Relaxed structures from a DFT study of Cl substituting for Ni at the coincidence interface of NiAl(110) with Ta-terminated WC-type TaN(0001)

They can include metastable forms and reference structures, such as a clean host or a free molecule. Learned potentials proposed many of the starting structures, and made any amorphous part.

A periodic cell (Al78ClN60Ni77Ta80), relaxed in r2SCAN with the first 66 atoms held:
296
Lattice="-8.5906 8.0993 0 -5.7271 -12.149 0 -0.0582 0.4346 23.472" pbc="T T T"
Ni -6.718 -8.091 0.208
Ni -8.602 -3.862 0.227
Ni -9.191 -7.837 0.317
Ni -6.102 -4.305 0.259
Ni -3.56 -4.176 0.258
Ni -12.082 -3.805 0.308
Ni -11.728 -0.152 0.332
Ni -0.564 -0.095 0.284
Ni -8.913 0.208 0.302
Ni -9.167 4.173 0.252
Ni -5.968 4.305 0.345
Al -4.942 -9.923 0.364
Al -4.818 -6.424 0.356
Al -10.448 -5.653 0.384
Al -2.179 -2.166 0.442
Al -10.343 -2.115 0.378
Al -7.555 -1.764 0.414
Al -1.997 1.885 0.4
Al -10.459 2.085 0.374
Al -7.443 2.376 0.408
Al -7.668 6.096 0.378
Al -4.993 -2.033 0.492
Ni -3.462 -0.178 0.512
Ni -6.156 0.343 0.475
Al -4.598 2.141 0.517
Al -7.687 -6.005 0.758
N -4.347 -6.405 20.047
N -5.057 -9.253 20.054
N -7.192 -7.238 20.104
N -9.377 -5.212 20.108
N -6.496 -4.389 20.088
N -3.619 -3.574 20.053
N -11.529 -3.186 20.069
N -8.662 -2.391 20.101
N -5.774 -1.571 20.094
N -2.891 -0.736 20.09
N -10.801 -0.348 20.075
N -7.946 0.446 20.101
N -5.075 1.257 20.11
N -2.199 2.089 20.079
N -10.095 2.502 20.054
N -7.24 3.281 20.074
N -4.354 4.089 20.077
N -9.35 5.323 20.077
N -6.504 6.116 20.08
N -8.64 8.171 20.066
Ta -6.258 -10.439 21.516
Ta -8.389 -8.433 21.543
Ta -5.473 -7.631 21.539
Ta -10.57 -6.49 21.504
Ta -4.807 -4.744 21.475
Ta -12.706 -4.4 21.525
Ta -6.971 -2.798 21.55
Ta -4.045 -1.955 21.532
Ta -12.017 -1.556 21.528
Ta -1.183 -1.141 21.531
Ta -9.159 -0.771 21.541
Ta -11.3 1.288 21.519
Ta -8.502 2.066 21.524
Ta -5.632 2.887 21.543
Ta -10.563 4.123 21.522
Ta -7.689 4.861 21.549
Ta -7.681 -5.612 21.599
Ta -9.924 -3.611 21.555
Ta -6.274 0.002 21.598
Ta -3.388 0.92 21.597
Ni -3.375 -6.097 2.346
Al -13.393 -3.987 2.349
Ni -11.916 -1.968 2.339
Ni -6.289 -10.109 2.398
Al -4.804 -8.112 2.394
Ni -11.869 -5.933 2.368
Al -4.8 -4.046 2.411
Al -1.959 -4.037 2.367
Al -10.428 -3.918 2.397
Ni -8.955 -1.921 2.432
Al -1.943 -0.009 2.416
Al -10.426 0.059 2.37
Al -7.597 0.137 2.445
Ni -9.007 2.129 2.366
Al -7.585 4.184 2.369
Al -4.74 4.159 2.449
Ni -9.108 6.117 2.371
Al -7.684 -8.065 2.472
Ni -6.156 -6.069 2.536
Al -7.573 -3.961 2.468
Ni -3.451 -2.005 2.506
Ni -6.217 -1.926 2.543
Al -4.796 0.075 2.509
Ni -6.137 2.15 2.482
Ni -3.322 2.055 2.516
Ni -9.116 -5.982 2.582
Ni -3.348 -3.954 4.417
Ni -11.919 -3.947 4.366
Al -1.891 -1.967 4.426
Al -13.356 -1.95 4.385
Al -10.466 -1.949 4.411
Ni -11.893 0.055 4.386
Ni -0.465 0.051 4.392
Al -10.478 2.098 4.381
Ni -9.039 4.129 4.351
Ni -6.165 4.102 4.444
Al -7.602 6.149 4.387
Al -7.622 -10.057 4.473
Ni -9.074 -8.017 4.512
Ni -6.206 -8.023 4.458
Al -10.518 -5.987 4.514
Al -7.63 -6.003 4.526
Al -4.732 -6.017 4.466
Ni -9.042 -3.981 4.476
Ni -6.195 -4.005 4.492
Al -7.623 -1.953 4.526
Al -4.798 -1.951 4.535
Ni -9.033 0.084 4.453
Ni -6.205 0.091 4.521
Ni -3.341 0.052 4.484
Al -7.618 2.114 4.451
Al -4.749 2.098 4.516
Ni -6.168 -10.005 6.429
Al -4.726 -7.996 6.43
Ni -3.287 -5.959 6.426
Al -13.348 -3.955 6.383
Ni -11.915 -1.941 6.412
Al -10.477 0.077 6.436
Al -1.862 0.091 6.417
Ni -9.051 2.103 6.445
Al -10.436 4.136 6.387
Al -7.578 4.119 6.414
Ni -8.999 6.151 6.422
Al -7.616 -7.994 6.511
Ni -11.938 -5.97 6.499
Ni -6.176 -5.973 6.539
Al -10.499 -3.975 6.461
Al -7.63 -3.968 6.542
Al -4.766 -3.95 6.463
Ni -9.071 -1.962 6.508
Ni -3.279 -1.947 6.465
Al -7.636 0.069 6.522
Al -4.742 0.082 6.522
Ni -6.184 2.08 6.523
Ni -3.302 2.119 6.509
Al -4.766 4.129 6.541
Ni -9.072 -5.991 6.574
Ni -6.213 -1.931 6.6
Ni -3.278 -3.936 8.347
Ni -12.006 -3.981 8.405
Al -13.341 -1.904 8.436
Ni -11.88 0.084 8.442
Ni -0.445 0.136 8.376
Ni -8.96 4.11 8.35
Al -7.558 -9.96 8.512
Ni -6.111 -7.938 8.474
Al -4.694 -5.946 8.479
Al -10.525 -2 8.494
Al -4.659 -1.892 8.503
Al -1.786 -1.903 8.458
Ni -9.102 -0.001 8.524
Ni -3.18 0.105 8.452
Al -7.654 2.037 8.521
Al -10.473 2.081 8.453
Al -7.626 6.119 8.523
Ni -9.01 -7.983 8.582
Al -10.556 -6.053 8.559
Al -7.604 -5.936 8.573
Ni -9.127 -3.99 8.559
Ni -6.128 -3.937 8.575
Al -7.649 -1.977 8.604
Ni -6.183 0.103 8.55
Al -4.692 2.114 8.551
Ni -6.236 4.043 8.568
Al -10.397 4.168 10.178
Al -13.533 -3.988 10.408
Ni -11.98 -2.182 10.447
Al -4.466 0.123 10.442
Ni -6.084 -9.737 10.5
Al -4.575 -7.92 10.472
Ni -3.352 -5.83 10.538
Al -10.772 -4.2 10.486
Al -4.48 -3.746 10.472
Al -1.772 0.285 10.528
Al -7.423 -7.708 10.565
Ni -5.919 -5.756 10.598
Al -7.745 -4.078 10.577
Al -10.582 -0.105 10.551
Al -7.873 0.288 10.582
Ni -6.015 1.851 10.621
Al -7.645 3.726 10.588
Al -4.744 4.089 10.571
Ni -9.23 -5.986 10.7
Ni -9.224 -2.129 10.661
Ni -2.879 -1.804 10.67
Ni -3.106 2.289 10.668
Ni -8.926 5.93 10.715
Ni -6.406 5.949 10.704
Ni -9.562 2.058 10.772
Cl -6.032 -1.69 11.31
Ta -6.305 -10.522 12.837
Ta -12.014 -1.503 12.826
Ta -10.565 4.105 12.819
Ta -8.505 -8.456 12.914
Ta -5.65 -7.644 12.895
Ta -10.573 -6.411 12.903
Ta -7.704 -5.682 12.883
Ta -4.869 -4.878 12.899
Ta -12.661 -4.4 12.88
Ta -9.817 -3.559 12.898
Ta -4.172 -2.028 12.882
Ta -1.267 -1.186 12.886
Ta -9.162 -0.706 12.921
Ta -6.294 0.083 12.921
Ta -3.43 0.85 12.878
Ta -11.281 1.288 12.874
Ta -8.34 2.1 12.894
Ta -5.585 2.923 12.911
Ta -7.091 -2.841 13.002
Ta -7.684 4.968 12.957
N -5.095 -9.271 14.324
N -3.66 -3.599 14.319
N -11.507 -3.165 14.332
N -2.943 -0.777 14.329
N -10.813 -0.338 14.345
N -2.235 2.067 14.334
N -10.07 2.484 14.318
N -9.372 5.325 14.342
N -8.657 8.146 14.329
N -7.255 -7.248 14.367
N -4.371 -6.436 14.353
N -9.371 -5.211 14.354
N -6.529 -4.418 14.371
N -8.676 -2.361 14.387
N -5.811 -1.572 14.377
N -7.934 0.467 14.377
N -5.084 1.275 14.35
N -7.22 3.317 14.387
N -4.379 4.117 14.379
N -6.498 6.141 14.369
Ta -10.566 4.106 15.743
Ta -6.275 -10.478 15.751
Ta -8.426 -8.457 15.782
Ta -5.561 -7.646 15.766
Ta -10.567 -6.417 15.788
Ta -7.711 -5.618 15.787
Ta -4.843 -4.809 15.769
Ta -12.715 -4.388 15.763
Ta -9.857 -3.585 15.782
Ta -6.993 -2.781 15.81
Ta -4.128 -1.973 15.769
Ta -12.003 -1.561 15.751
Ta -1.265 -1.159 15.763
Ta -9.137 -0.747 15.789
Ta -6.273 0.055 15.793
Ta -3.412 0.858 15.771
Ta -11.283 1.275 15.759
Ta -8.417 2.088 15.781
Ta -5.556 2.892 15.791
Ta -7.704 4.922 15.791
N -5.076 -9.26 17.199
N -7.226 -7.235 17.223
N -4.361 -6.426 17.201
N -9.369 -5.209 17.228
N -6.513 -4.406 17.228
N -3.64 -3.586 17.2
N -11.52 -3.18 17.209
N -8.66 -2.374 17.234
N -5.789 -1.564 17.228
N -2.928 -0.752 17.214
N -10.806 -0.348 17.208
N -7.938 0.459 17.229
N -5.072 1.265 17.23
N -2.213 2.075 17.212
N -10.088 2.49 17.2
N -7.223 3.293 17.228
N -4.361 4.099 17.227
N -9.375 5.323 17.208
N -6.507 6.135 17.219
N -8.654 8.158 17.201
Ta -6.264 -10.467 18.643
Ta -5.549 -7.632 18.649
Ta -4.834 -4.797 18.639
Ta -12.709 -4.398 18.649
Ta -11.994 -1.56 18.645
Ta -11.278 1.277 18.642
Ta -10.559 4.115 18.638
Ta -8.412 -8.449 18.665
Ta -10.561 -6.428 18.661
Ta -7.698 -5.615 18.685
Ta -9.849 -3.592 18.669
Ta -6.986 -2.779 18.676
Ta -4.113 -1.959 18.659
Ta -1.251 -1.151 18.653
Ta -9.133 -0.758 18.668
Ta -6.265 0.051 18.683
Ta -3.4 0.867 18.673
Ta -8.418 2.076 18.659
Ta -5.552 2.879 18.672
Ta -7.699 4.916 18.66

A periodic cell (Al78ClN60Ni77Ta80), relaxed in r2SCAN with the first 66 atoms held:
296
Lattice="-8.5906 8.0993 0 -5.7271 -12.149 0 -0.0582 0.4346 23.472" pbc="T T T"
Ni -6.718 -8.091 0.208
Ni -8.602 -3.862 0.227
Ni -9.191 -7.837 0.317
Ni -6.102 -4.305 0.259
Ni -3.56 -4.176 0.258
Ni -12.082 -3.805 0.308
Ni -11.728 -0.152 0.332
Ni -0.564 -0.095 0.284
Ni -8.913 0.208 0.302
Ni -9.167 4.173 0.252
Ni -5.968 4.305 0.345
Al -4.942 -9.923 0.364
Al -4.818 -6.424 0.356
Al -10.448 -5.653 0.384
Al -2.179 -2.166 0.442
Al -10.343 -2.115 0.378
Al -7.555 -1.764 0.414
Al -1.997 1.885 0.4
Al -10.459 2.085 0.374
Al -7.443 2.376 0.408
Al -7.668 6.096 0.378
Al -4.993 -2.033 0.492
Ni -3.462 -0.178 0.512
Ni -6.156 0.343 0.475
Al -4.598 2.141 0.517
Al -7.687 -6.005 0.758
N -4.347 -6.405 20.047
N -5.057 -9.253 20.054
N -7.192 -7.238 20.104
N -9.377 -5.212 20.108
N -6.496 -4.389 20.088
N -3.619 -3.574 20.053
N -11.529 -3.186 20.069
N -8.662 -2.391 20.101
N -5.774 -1.571 20.094
N -2.891 -0.736 20.09
N -10.801 -0.348 20.075
N -7.946 0.446 20.101
N -5.075 1.257 20.11
N -2.199 2.089 20.079
N -10.095 2.502 20.054
N -7.24 3.281 20.074
N -4.354 4.089 20.077
N -9.35 5.323 20.077
N -6.504 6.116 20.08
N -8.64 8.171 20.066
Ta -6.258 -10.439 21.516
Ta -8.389 -8.433 21.543
Ta -5.473 -7.631 21.539
Ta -10.57 -6.49 21.504
Ta -4.807 -4.744 21.475
Ta -12.706 -4.4 21.525
Ta -6.971 -2.798 21.55
Ta -4.045 -1.955 21.532
Ta -12.017 -1.556 21.528
Ta -1.183 -1.141 21.531
Ta -9.159 -0.771 21.541
Ta -11.3 1.288 21.519
Ta -8.502 2.066 21.524
Ta -5.632 2.887 21.543
Ta -10.563 4.123 21.522
Ta -7.689 4.861 21.549
Ta -7.681 -5.612 21.599
Ta -9.924 -3.611 21.555
Ta -6.274 0.002 21.598
Ta -3.388 0.92 21.597
Ni -3.371 -6.107 2.34
Ni -11.926 -1.974 2.336
Ni -6.298 -10.118 2.408
Al -4.81 -8.123 2.388
Ni -11.887 -5.948 2.376
Al -4.802 -4.056 2.399
Al -13.406 -3.996 2.356
Al -1.963 -4.044 2.369
Al -10.448 -3.928 2.391
Ni -8.964 -1.939 2.426
Al -10.43 0.047 2.368
Al -1.953 -0.015 2.429
Al -7.606 0.127 2.449
Ni -9.018 2.118 2.372
Al -7.605 4.174 2.378
Ni -9.12 6.11 2.38
Al -7.698 -8.079 2.465
Ni -6.155 -6.075 2.522
Al -7.585 -3.972 2.456
Ni -3.456 -2.014 2.504
Ni -6.226 -1.933 2.53
Al -4.806 0.066 2.518
Ni -3.336 2.043 2.527
Ni -6.154 2.137 2.495
Al -4.758 4.142 2.454
Ni -9.141 -5.998 2.572
Ni -6.207 -8.047 4.438
Al -4.738 -6.046 4.446
Ni -11.933 -3.968 4.367
Ni -6.203 -4.032 4.45
Ni -3.363 -3.979 4.413
Al -13.365 -1.98 4.391
Al -10.483 -1.975 4.411
Al -1.922 -1.982 4.442
Ni -11.899 0.027 4.377
Ni -0.482 0.031 4.42
Al -10.497 2.079 4.391
Ni -9.069 4.115 4.373
Al -7.626 6.13 4.407
Al -7.635 -10.081 4.484
Ni -9.092 -8.039 4.508
Al -10.543 -6.013 4.514
Al -7.637 -6.033 4.493
Ni -9.064 -4.008 4.452
Al -7.64 -1.972 4.508
Al -4.817 -1.966 4.519
Ni -3.361 0.036 4.508
Ni -9.055 0.056 4.45
Ni -6.231 0.08 4.542
Al -7.648 2.098 4.47
Al -4.774 2.079 4.528
Ni -6.201 4.091 4.454
Ni -6.169 -10.061 6.445
Al -4.732 -8.054 6.41
Ni -3.337 -5.991 6.432
Al -13.361 -4.008 6.411
Al -4.813 -3.982 6.43
Ni -11.923 -2.008 6.436
Al -10.5 0.047 6.431
Al -10.501 4.117 6.423
Ni -9.047 6.122 6.432
Al -7.618 -8.048 6.486
Ni -11.955 -6.032 6.532
Ni -9.064 -6.04 6.521
Ni -6.179 -6.05 6.491
Al -10.509 -4.023 6.459
Al -7.624 -4.004 6.476
Ni -9.085 -1.995 6.492
Ni -3.359 -1.962 6.481
Al -7.677 0.05 6.534
Al -1.899 0.058 6.457
Ni -9.104 2.099 6.473
Ni -6.22 2.051 6.547
Ni -3.323 2.088 6.518
Al -7.628 4.087 6.45
Al -4.791 4.086 6.534
Ni -6.231 -1.949 6.552
Al -4.78 0.061 6.552
Ni -6.103 -8.027 8.444
Ni -3.447 -3.947 8.357
Al -1.892 -1.957 8.447
Ni -11.909 0.048 8.409
Ni -0.474 0.027 8.424
Ni -9.035 4.101 8.422
Al -7.574 -10.034 8.502
Ni -9.011 -8.043 8.533
Al -10.506 -6.095 8.518
Al -7.586 -5.993 8.533
Al -4.757 -5.986 8.493
Ni -11.998 -4.051 8.451
Ni -9.022 -4.006 8.454
Ni -6.181 -3.948 8.508
Al -13.316 -1.984 8.471
Al -10.524 -2.04 8.502
Ni -9.177 0.01 8.537
Ni -3.25 0.088 8.517
Al -7.722 2.02 8.513
Al -10.563 2.061 8.471
Al -7.655 6.066 8.527
Al -7.659 -1.951 8.569
Al -4.764 -1.88 8.566
Ni -6.256 0.092 8.607
Al -4.71 2.06 8.563
Ni -6.243 3.967 8.585
Al -2.054 -4.025 10.185
Al -10.483 -4.166 10.341
Al -4.601 -8.031 10.446
Ni -6.126 -9.826 10.459
Al -7.421 -7.85 10.519
Al -7.633 -3.986 10.549
Al -13.65 -3.941 10.467
Al -4.818 -3.657 10.546
Al -1.89 0.19 10.541
Al -4.617 4.082 10.547
Ni -8.974 -6.006 10.643
Ni -6.076 -5.854 10.582
Ni -11.916 -2.382 10.573
Ni -9.081 -2.069 10.644
Ni -3.081 -1.878 10.629
Al -10.618 -0.192 10.552
Al -4.68 0.014 10.568
Al -7.833 0.25 10.592
Ni -6.076 2.012 10.572
Al -7.902 3.669 10.578
Ni -9.203 5.879 10.584
Ni -3.573 -5.831 10.669
Ni -6.35 -1.721 10.66
Ni -3.166 2.2 10.652
Ni -9.695 1.983 10.795
Cl -6.501 6.064 11.345
Ta -6.292 -10.511 12.832
Ta -10.55 4.109 12.818
Ta -8.474 -8.458 12.912
Ta -5.619 -7.632 12.888
Ta -10.492 -6.419 12.92
Ta -7.668 -5.655 12.883
Ta -4.849 -4.86 12.926
Ta -12.664 -4.339 12.943
Ta -9.793 -3.54 12.865
Ta -6.986 -2.765 12.905
Ta -4.195 -1.981 12.858
Ta -12.009 -1.483 12.861
Ta -1.25 -1.182 12.873
Ta -9.124 -0.712 12.906
Ta -6.28 0.076 12.901
Ta -3.422 0.858 12.899
Ta -11.258 1.278 12.887
Ta -8.34 2.078 12.895
Ta -5.563 2.899 12.9
Ta -7.73 4.926 12.997
N -5.086 -9.264 14.334
N -9.341 -5.197 14.344
N -3.652 -3.589 14.314
N -11.492 -3.148 14.339
N -2.937 -0.766 14.328
N -2.218 2.072 14.342
N -10.063 2.48 14.324
N -9.373 5.326 14.35
N -8.641 8.156 14.339
N -7.233 -7.243 14.365
N -4.357 -6.434 14.354
N -6.506 -4.404 14.353
N -8.646 -2.354 14.351
N -5.801 -1.561 14.355
N -10.795 -0.338 14.357
N -7.921 0.468 14.374
N -5.068 1.279 14.359
N -7.211 3.308 14.389
N -4.357 4.117 14.374
N -6.483 6.148 14.38
Ta -10.562 4.108 15.746
Ta -6.264 -10.473 15.758
Ta -8.412 -8.449 15.783
Ta -5.551 -7.642 15.767
Ta -10.554 -6.412 15.789
Ta -7.696 -5.609 15.781
Ta -4.833 -4.802 15.769
Ta -12.702 -4.386 15.78
Ta -9.838 -3.578 15.768
Ta -6.98 -2.776 15.78
Ta -4.117 -1.968 15.76
Ta -11.99 -1.555 15.762
Ta -1.257 -1.154 15.764
Ta -9.126 -0.746 15.781
Ta -6.262 0.061 15.785
Ta -3.4 0.864 15.777
Ta -11.274 1.277 15.765
Ta -8.41 2.088 15.782
Ta -5.545 2.897 15.789
Ta -7.694 4.924 15.801
N -5.07 -9.256 17.203
N -7.218 -7.229 17.223
N -4.355 -6.423 17.203
N -9.359 -5.203 17.224
N -6.507 -4.398 17.22
N -3.634 -3.581 17.199
N -11.507 -3.178 17.213
N -8.649 -2.373 17.221
N -5.784 -1.562 17.221
N -2.92 -0.75 17.213
N -10.795 -0.346 17.212
N -7.93 0.459 17.226
N -5.067 1.269 17.229
N -2.205 2.08 17.216
N -10.082 2.493 17.203
N -7.215 3.293 17.229
N -4.353 4.102 17.226
N -9.37 5.326 17.21
N -6.497 6.136 17.221
N -8.649 8.16 17.206
Ta -6.26 -10.466 18.646
Ta -4.831 -4.795 18.638
Ta -11.989 -1.559 18.648
Ta -11.274 1.278 18.644
Ta -10.556 4.116 18.639
Ta -8.408 -8.447 18.665
Ta -5.546 -7.629 18.65
Ta -10.556 -6.427 18.661
Ta -7.694 -5.612 18.683
Ta -12.705 -4.397 18.653
Ta -9.843 -3.59 18.666
Ta -6.981 -2.777 18.669
Ta -4.11 -1.957 18.656
Ta -1.248 -1.149 18.654
Ta -9.127 -0.758 18.665
Ta -6.261 0.052 18.68
Ta -3.397 0.869 18.674
Ta -8.414 2.076 18.659
Ta -5.548 2.881 18.672
Ta -7.696 4.916 18.663

A periodic cell (Al78ClN60Ni77Ta80), relaxed in r2SCAN with the first 66 atoms held:
296
Lattice="-8.5906 8.0993 0 -5.7271 -12.149 0 -0.0582 0.4346 23.472" pbc="T T T"
Ni -6.718 -8.091 0.208
Ni -8.602 -3.862 0.227
Ni -9.191 -7.837 0.317
Ni -6.102 -4.305 0.259
Ni -3.56 -4.176 0.258
Ni -12.082 -3.805 0.308
Ni -11.728 -0.152 0.332
Ni -0.564 -0.095 0.284
Ni -8.913 0.208 0.302
Ni -9.167 4.173 0.252
Ni -5.968 4.305 0.345
Al -4.942 -9.923 0.364
Al -4.818 -6.424 0.356
Al -10.448 -5.653 0.384
Al -2.179 -2.166 0.442
Al -10.343 -2.115 0.378
Al -7.555 -1.764 0.414
Al -1.997 1.885 0.4
Al -10.459 2.085 0.374
Al -7.443 2.376 0.408
Al -7.668 6.096 0.378
Al -4.993 -2.033 0.492
Ni -3.462 -0.178 0.512
Ni -6.156 0.343 0.475
Al -4.598 2.141 0.517
Al -7.687 -6.005 0.758
N -4.347 -6.405 20.047
N -5.057 -9.253 20.054
N -7.192 -7.238 20.104
N -9.377 -5.212 20.108
N -6.496 -4.389 20.088
N -3.619 -3.574 20.053
N -11.529 -3.186 20.069
N -8.662 -2.391 20.101
N -5.774 -1.571 20.094
N -2.891 -0.736 20.09
N -10.801 -0.348 20.075
N -7.946 0.446 20.101
N -5.075 1.257 20.11
N -2.199 2.089 20.079
N -10.095 2.502 20.054
N -7.24 3.281 20.074
N -4.354 4.089 20.077
N -9.35 5.323 20.077
N -6.504 6.116 20.08
N -8.64 8.171 20.066
Ta -6.258 -10.439 21.516
Ta -8.389 -8.433 21.543
Ta -5.473 -7.631 21.539
Ta -10.57 -6.49 21.504
Ta -4.807 -4.744 21.475
Ta -12.706 -4.4 21.525
Ta -6.971 -2.798 21.55
Ta -4.045 -1.955 21.532
Ta -12.017 -1.556 21.528
Ta -1.183 -1.141 21.531
Ta -9.159 -0.771 21.541
Ta -11.3 1.288 21.519
Ta -8.502 2.066 21.524
Ta -5.632 2.887 21.543
Ta -10.563 4.123 21.522
Ta -7.689 4.861 21.549
Ta -7.681 -5.612 21.599
Ta -9.924 -3.611 21.555
Ta -6.274 0.002 21.598
Ta -3.388 0.92 21.597
Ni -3.369 -6.101 2.344
Ni -11.919 -1.97 2.341
Ni -6.293 -10.11 2.402
Al -4.804 -8.115 2.394
Ni -11.876 -5.939 2.375
Al -13.396 -3.988 2.354
Al -4.799 -4.049 2.406
Al -1.955 -4.038 2.367
Al -10.436 -3.92 2.4
Ni -8.957 -1.925 2.431
Al -1.945 -0.009 2.419
Al -10.426 0.055 2.371
Al -7.598 0.133 2.446
Ni -9.007 2.13 2.363
Al -7.591 4.183 2.369
Ni -9.112 6.119 2.372
Al -7.69 -8.066 2.474
Ni -6.155 -6.07 2.531
Al -7.577 -3.965 2.464
Ni -3.448 -2.005 2.503
Ni -6.219 -1.93 2.54
Al -4.798 0.072 2.51
Ni -6.141 2.142 2.487
Ni -3.326 2.053 2.515
Al -4.745 4.154 2.452
Ni -9.126 -5.987 2.581
Ni -11.925 -3.951 4.377
Ni -3.341 -3.965 4.408
Al -13.359 -1.957 4.39
Al -10.466 -1.958 4.416
Al -1.896 -1.972 4.433
Ni -11.89 0.048 4.39
Ni -0.476 0.05 4.402
Ni -9.034 0.071 4.448
Al -10.473 2.09 4.383
Ni -9.039 4.124 4.357
Ni -6.184 4.111 4.436
Al -7.616 6.149 4.399
Al -7.633 -10.058 4.474
Ni -9.087 -8.008 4.525
Ni -6.205 -8.031 4.451
Al -10.531 -5.99 4.517
Al -7.63 -6.011 4.515
Al -4.73 -6.026 4.455
Ni -9.049 -3.99 4.475
Ni -6.194 -4.015 4.476
Al -7.629 -1.962 4.521
Al -4.79 -1.959 4.519
Ni -3.344 0.048 4.49
Ni -6.207 0.084 4.526
Al -7.621 2.108 4.461
Al -4.76 2.098 4.517
Ni -6.189 -10.017 6.427
Al -4.732 -8.016 6.424
Ni -3.295 -5.977 6.416
Al -13.362 -3.964 6.398
Al -4.767 -3.962 6.444
Ni -11.909 -1.958 6.418
Al -10.475 0.058 6.431
Al -1.884 0.084 6.437
Al -10.443 4.123 6.39
Al -7.589 4.11 6.432
Ni -9.021 6.145 6.436
Al -7.617 -8.007 6.506
Ni -11.95 -5.973 6.519
Ni -6.168 -5.998 6.514
Al -10.499 -3.99 6.47
Al -7.62 -3.982 6.521
Ni -9.066 -1.986 6.534
Ni -3.294 -1.955 6.477
Ni -6.19 -1.933 6.539
Al -7.632 0.058 6.527
Al -4.746 0.074 6.535
Ni -9.054 2.075 6.467
Ni -6.186 2.067 6.531
Ni -3.319 2.115 6.502
Al -4.787 4.122 6.543
Ni -9.075 -6.013 6.558
Ni -3.311 -3.959 8.337
Ni -12.01 -3.981 8.423
Al -13.368 -1.923 8.416
Ni -11.885 0.053 8.418
Ni -0.473 0.125 8.396
Al -10.498 2.073 8.447
Ni -8.986 4.106 8.369
Al -7.589 -9.967 8.505
Ni -6.111 -7.951 8.486
Al -7.586 -5.966 8.546
Al -4.694 -5.962 8.465
Ni -9.076 -4.045 8.52
Ni -6.131 -3.914 8.532
Al -10.511 -2.026 8.518
Al -4.663 -1.892 8.531
Al -1.819 -1.912 8.473
Ni -9.115 0.035 8.525
Ni -3.217 0.124 8.492
Al -7.654 2.046 8.521
Al -7.645 6.111 8.534
Ni -9.031 -7.982 8.566
Al -10.554 -6.039 8.566
Al -7.609 -1.955 8.56
Ni -6.185 0.071 8.594
Al -4.697 2.103 8.557
Ni -6.227 4.047 8.595
Al -10.464 4.124 10.177
Al -13.612 -4.034 10.446
Ni -12.078 -2.189 10.429
Ni -6.148 -9.783 10.471
Al -4.556 -8.02 10.479
Al -10.892 -4.238 10.541
Al -7.351 -4.18 10.535
Al -4.575 -3.73 10.502
Al -10.582 -0.116 10.515
Al -1.851 0.261 10.536
Al -7.474 -7.737 10.551
Ni -5.833 -5.974 10.594
Ni -3.362 -5.853 10.551
Ni -6.025 -1.805 10.591
Al -4.59 0.033 10.552
Al -7.705 0.274 10.554
Ni -5.987 1.954 10.587
Al -7.688 3.727 10.584
Al -4.707 4.164 10.582
Ni -9.174 -5.815 10.693
Ni -2.97 -1.837 10.665
Ni -9.53 2.013 10.725
Ni -3.176 2.268 10.662
Ni -8.999 5.881 10.697
Ni -6.467 5.918 10.729
Cl -8.804 -2.322 11.331
Ta -6.3 -10.524 12.828
Ta -12.029 -1.506 12.838
Ta -10.578 4.101 12.814
Ta -8.504 -8.456 12.916
Ta -5.661 -7.642 12.892
Ta -10.574 -6.414 12.909
Ta -7.697 -5.661 12.878
Ta -4.878 -4.871 12.904
Ta -12.671 -4.397 12.896
Ta -6.989 -2.777 12.923
Ta -4.194 -2.009 12.862
Ta -1.263 -1.187 12.881
Ta -6.261 0.061 12.887
Ta -3.425 0.854 12.902
Ta -11.274 1.283 12.86
Ta -8.329 2.102 12.885
Ta -5.569 2.914 12.901
Ta -9.868 -3.62 12.98
Ta -9.14 -0.662 12.963
Ta -7.69 4.964 12.954
N -5.094 -9.27 14.325
N -4.368 -6.438 14.343
N -3.661 -3.597 14.315
N -2.942 -0.771 14.331
N -2.229 2.07 14.342
N -10.07 2.482 14.313
N -9.375 5.325 14.338
N -8.658 8.145 14.332
N -7.249 -7.246 14.368
N -9.367 -5.212 14.373
N -6.52 -4.409 14.353
N -11.513 -3.17 14.358
N -8.656 -2.358 14.381
N -5.798 -1.573 14.356
N -10.814 -0.337 14.35
N -7.925 0.472 14.374
N -5.074 1.272 14.354
N -7.217 3.314 14.382
N -4.376 4.12 14.38
N -6.499 6.137 14.373
Ta -10.567 4.106 15.739
Ta -6.272 -10.477 15.753
Ta -8.422 -8.453 15.784
Ta -5.558 -7.644 15.765
Ta -10.566 -6.419 15.794
Ta -7.705 -5.613 15.784
Ta -4.84 -4.806 15.763
Ta -12.715 -4.391 15.773
Ta -9.85 -3.581 15.801
Ta -6.987 -2.779 15.789
Ta -4.123 -1.973 15.762
Ta -12.001 -1.559 15.759
Ta -1.265 -1.159 15.762
Ta -9.134 -0.746 15.795
Ta -6.268 0.056 15.782
Ta -3.408 0.86 15.776
Ta -11.282 1.276 15.757
Ta -8.416 2.09 15.777
Ta -5.554 2.891 15.787
Ta -7.703 4.921 15.79
N -5.075 -9.258 17.2
N -7.224 -7.232 17.222
N -4.359 -6.425 17.199
N -9.364 -5.21 17.234
N -6.511 -4.402 17.221
N -3.639 -3.585 17.197
N -11.519 -3.18 17.218
N -8.652 -2.372 17.231
N -5.788 -1.564 17.223
N -2.926 -0.753 17.214
N -10.804 -0.346 17.211
N -7.934 0.46 17.227
N -5.073 1.265 17.228
N -2.21 2.077 17.214
N -10.087 2.491 17.198
N -7.221 3.292 17.226
N -4.36 4.098 17.228
N -9.374 5.322 17.206
N -6.507 6.133 17.223
N -8.654 8.158 17.204
Ta -6.263 -10.467 18.644
Ta -5.548 -7.63 18.649
Ta -4.833 -4.796 18.637
Ta -11.993 -1.56 18.648
Ta -11.277 1.278 18.641
Ta -10.559 4.115 18.637
Ta -8.411 -8.449 18.665
Ta -10.56 -6.429 18.663
Ta -7.696 -5.614 18.685
Ta -12.709 -4.399 18.652
Ta -9.846 -3.592 18.673
Ta -6.983 -2.778 18.672
Ta -4.113 -1.959 18.656
Ta -1.251 -1.151 18.653
Ta -9.13 -0.757 18.668
Ta -6.263 0.051 18.68
Ta -3.4 0.867 18.674
Ta -8.417 2.076 18.657
Ta -5.551 2.879 18.671
Ta -7.699 4.915 18.66
